Relaxed point defects in Mg15Al (P-6m2)

Each is one defect in a periodic cell, named by the atoms that it adds and removes. Nearby atoms may have rearranged, and its site needn't be the most stable one. Unless it was free, the lattice is the bulk crystal's, which may come from another functional.

One interstitial H atom (Al3HMg45), relaxed in r2SCAN with the lattice free:
49
Lattice="0 0 10.221 9.4921 5.4803 0 -9.4921 5.4803 0" pbc="T T T"
Mg -1.6 2.731 0.014
Mg 1.599 2.731 0.014
Mg -0.001 5.502 0.014
Mg -6.329 3.654 2.544
Mg 6.327 3.654 2.544
Mg -3.178 3.668 2.596
Mg -0.001 3.654 2.556
Mg 3.176 3.668 2.596
Mg -7.916 6.376 2.596
Mg -4.732 6.386 2.603
Mg -1.601 6.399 2.596
Mg 1.6 6.399 2.596
Mg 4.731 6.386 2.603
Mg 7.915 6.376 2.596
Mg -0.001 9.152 2.603
H -0.001 3.654 4.572
Al -0.001 0.019 5.102
Mg -1.626 2.716 5.116
Mg 1.624 2.716 5.116
Mg -6.302 5.455 5.11
Al -3.149 5.472 5.102
Mg -0.001 5.531 5.116
Al 3.148 5.472 5.102
Mg 6.301 5.455 5.11
Mg -4.711 8.211 5.11
Mg 4.709 8.211 5.11
Mg -1.592 8.257 5.11
Mg 1.591 8.257 5.11
Mg -3.169 3.666 7.608
Mg 3.167 3.666 7.608
Mg -7.919 6.385 7.608
Mg -4.73 6.385 7.613
Mg -1.595 6.392 7.608
Mg 1.594 6.392 7.608
Mg 4.728 6.385 7.613
Mg 7.918 6.385 7.608
Mg -0.001 9.154 7.613
Mg -6.329 3.654 7.673
Mg -0.001 3.654 7.741
Mg 6.327 3.654 7.673
Mg -0.001 0.002 10.214
Mg -6.32 5.491 10.215
Mg -3.164 5.481 10.214
Mg 3.162 5.481 10.214
Mg 6.319 5.491 10.215
Mg -4.751 8.209 10.215
Mg -1.57 8.224 10.215
Mg 1.569 8.224 10.215
Mg 4.749 8.209 10.215
